Relaxed structures from a DFT study of the reaction O-Hf(NMe2)3* + H2O → O-Hf(NMe2)2(OH)* + HNMe2 (co-reactant's ligand exchange; following O-H* + Hf(NMe2)4 → O-Hf(NMe2)3* + HNMe2; the grafted Hf is bonded to one O and two OH of the surface) on hydroxylated hexagonal La2O3(0001), with 10.0 OH per nm²

They can include metastable forms and reference structures, such as a clean host or a free molecule. Learned potentials proposed many of the starting structures, and made any amorphous part.

A slab (C4H24HfLa36N2O61), relaxed in r2SCAN+rVV10 with the first 45 atoms held:
128
Lattice="11.7859 0 0 -5.893 10.2069 0 0 0 30" pbc="T T F"
O 1.963 1.134 6
O 5.892 1.134 6
O 9.82 1.134 6
O -0.001 4.536 6
O 3.927 4.536 6
O 7.856 4.536 6
O -1.966 7.938 6
O 1.963 7.938 6
O 5.892 7.938 6
La -0.001 2.267 6.603
La 3.928 2.267 6.603
La 7.856 2.267 6.603
La -1.965 5.67 6.603
La 1.963 5.67 6.603
La 5.892 5.67 6.603
La -3.93 9.072 6.603
La -0.001 9.072 6.603
La 3.928 9.072 6.603
O 3.926 0 8.106
O 7.855 0 8.106
O 11.784 0 8.106
O 1.962 3.402 8.106
O 5.891 3.402 8.106
O 9.82 3.402 8.106
O -0.002 6.805 8.106
O 3.926 6.805 8.106
O 7.855 6.805 8.106
La 1.96 1.131 9.585
La 5.888 1.131 9.585
La 9.817 1.131 9.585
La -0.005 4.533 9.585
La 3.924 4.533 9.585
La 7.853 4.533 9.585
La -1.969 7.936 9.585
La 1.96 7.936 9.585
La 5.888 7.936 9.585
O -0.004 2.265 10.241
O 3.924 2.265 10.241
O 7.853 2.265 10.241
O -1.968 5.668 10.241
O 1.96 5.668 10.241
O 5.889 5.668 10.241
O -3.933 9.07 10.241
O -0.004 9.07 10.241
O 3.924 9.07 10.241
O 5.889 7.906 11.938
O 5.867 1.066 12.029
O 1.896 1.154 12.026
O 9.886 1.183 12.012
O 3.956 4.562 12.101
O 7.789 4.584 12.068
O -1.899 7.889 12.137
O 1.946 7.908 12.121
O -0.001 4.562 12.411
La 3.886 2.232 12.678
La 7.866 2.242 12.69
La 5.877 5.763 12.744
La -3.979 9.067 12.712
La 0.026 9.082 12.662
La 4.004 9.114 12.731
La -0.01 2.207 12.789
La -2.084 5.649 12.779
La 2.065 5.671 12.79
O 5.831 2.846 14.152
O 6.035 9.749 14.186
O 8.142 0.283 14.289
O -4.002 7.12 14.281
O 4.042 7.251 14.258
O 3.597 0.118 14.429
O 2.408 3.196 14.359
O 9.224 3.333 14.371
H 5.876 3.689 14.676
O 0.029 8.63 15.008
O 1.722 5.819 15.21
O -1.618 5.93 15.207
O -0.161 2.151 15.288
O 5.838 5.214 15.263
La 5.873 0.818 15.688
La 5.89 7.809 15.731
La 1.926 1.28 15.759
La -0.022 4.399 15.825
La -2.114 8.095 15.77
La 3.67 4.58 15.938
La 8.072 4.762 15.881
La 2.174 8.057 15.856
La 9.466 1.394 15.964
O 7.339 2.609 16.711
O 4.122 2.227 16.77
O 4.364 9.443 16.787
O -4.115 9.408 16.9
O 1.63 10.082 17.075
O 3.989 6.619 17.206
O 1.699 3.571 17.322
O -1.828 3.665 17.327
O -3.833 6.724 17.304
O -1.107 9.57 17.52
H 7.087 2.344 17.618
H 4.479 2.126 17.67
H -4.085 8.905 17.719
H 4.007 9.319 17.677
O 1.051 7.612 18.022
H -1.777 10.017 18.047
H 3.774 6.853 18.114
H 1.876 3.362 18.243
H -1.941 3.618 18.28
H -3.764 6.695 18.263
H 0.966 6.881 18.637
Hf 0.76 9.586 18.841
O 6.035 1.392 18.958
H 8.882 1.438 19.06
H -1.371 7.216 19.134
H 10.301 0.472 19.541
C 9.27 0.756 19.826
H 5.964 1.817 19.815
N 2.501 9.827 19.974
C -1.435 7.641 20.141
H -2.472 8.014 20.276
N -0.451 8.672 20.319
H 9.36 1.34 20.758
H 3.964 8.531 20.804
H -1.318 6.813 20.863
C 2.962 8.944 21.02
H 2.271 8.106 21.14
C -0.514 9.221 21.654
H 0.251 9.992 21.789
H -1.493 9.68 21.878
H 3.04 9.454 21.995
H -0.342 8.455 22.431

A slab (C4H24HfLa36N2O61), relaxed in r2SCAN+rVV10 with the first 45 atoms held:
128
Lattice="11.7859 0 0 -5.893 10.2069 0 0 0 30" pbc="T T F"
O 1.963 1.134 6
O 5.892 1.134 6
O 9.82 1.134 6
O -0.001 4.536 6
O 3.927 4.536 6
O 7.856 4.536 6
O -1.966 7.938 6
O 1.963 7.938 6
O 5.892 7.938 6
La -0.001 2.267 6.603
La 3.928 2.267 6.603
La 7.856 2.267 6.603
La -1.965 5.67 6.603
La 1.963 5.67 6.603
La 5.892 5.67 6.603
La -3.93 9.072 6.603
La -0.001 9.072 6.603
La 3.928 9.072 6.603
O 3.926 0 8.106
O 7.855 0 8.106
O 11.784 0 8.106
O 1.962 3.402 8.106
O 5.891 3.402 8.106
O 9.82 3.402 8.106
O -0.002 6.805 8.106
O 3.926 6.805 8.106
O 7.855 6.805 8.106
La 1.96 1.131 9.585
La 5.888 1.131 9.585
La 9.817 1.131 9.585
La -0.005 4.533 9.585
La 3.924 4.533 9.585
La 7.853 4.533 9.585
La -1.969 7.936 9.585
La 1.96 7.936 9.585
La 5.888 7.936 9.585
O -0.004 2.265 10.241
O 3.924 2.265 10.241
O 7.853 2.265 10.241
O -1.968 5.668 10.241
O 1.96 5.668 10.241
O 5.889 5.668 10.241
O -3.933 9.07 10.241
O -0.004 9.07 10.241
O 3.924 9.07 10.241
O 5.877 1.043 12.018
O 1.896 1.17 12.04
O 9.884 1.187 12.034
O 5.896 7.934 11.952
O 3.977 4.566 12.1
O 7.778 4.568 12.086
O -1.926 7.883 12.136
O 1.939 7.894 12.137
O -0.001 4.564 12.274
La 3.911 2.219 12.688
La 7.848 2.217 12.682
La -2.07 5.628 12.748
La 5.88 5.788 12.742
La -3.981 9.093 12.741
La 0.004 9.062 12.663
La 3.998 9.115 12.731
La -0.004 2.242 12.796
La 2.052 5.638 12.767
O 5.868 2.758 14.219
O 5.973 9.893 14.222
O 2.511 3.203 14.345
O -4.053 7.183 14.312
O 4.073 7.26 14.268
O 3.603 0.141 14.436
O 8.169 0.18 14.39
O 9.172 3.227 14.354
H 5.875 3.631 14.685
O 0.004 8.62 14.99
O -1.702 5.825 15.119
O 5.857 5.184 15.25
O 1.716 5.831 15.174
O -0.078 2.385 15.322
La 1.948 1.328 15.739
La 5.887 0.746 15.777
La 9.663 1.4 15.835
La 5.887 7.802 15.766
La -2.096 8.004 15.832
La 2.166 8.047 15.819
La 3.689 4.602 15.91
La 8.054 4.674 15.859
La -0.011 4.63 16.138
O 7.458 2.416 16.736
O 4.188 2.262 16.75
O 4.309 9.435 16.801
O -4.144 9.41 16.902
O 3.937 6.619 17.179
O -3.836 6.646 17.282
O 1.39 9.743 17.319
O 1.81 3.544 17.382
O -1.886 3.629 17.394
O -0.172 7.019 17.426
O -1.292 9.666 17.594
H 4.154 2.175 17.709
H 7.481 2.232 17.682
H 4.003 9.23 17.693
H -4.161 8.975 17.76
H 3.46 6.916 17.979
H -2.085 9.909 18.079
H -3.662 6.682 18.228
H -0.653 6.715 18.217
H 1.986 3.489 18.325
H 9.663 3.547 18.322
Hf 0.38 8.852 18.783
H 8.092 1.077 19.238
H 1.153 5.77 19.286
N 2.108 7.637 19.297
H 3.309 9.333 19.646
H 2.87 5.697 19.721
C 1.945 6.295 19.823
O -1.11 7.82 19.803
H 6.94 2.256 19.927
H 4.153 7.788 19.881
C 3.185 8.307 20.007
N 6.419 0.209 20.148
C 7.404 1.26 20.07
H -1.116 7.568 20.727
H 1.688 6.287 20.897
H 8.01 1.335 20.988
H 3.004 8.376 21.092
H 5.018 1.431 21.166
C 5.526 0.455 21.26
H -1.136 9.89 21.313
H 6.061 0.475 22.224
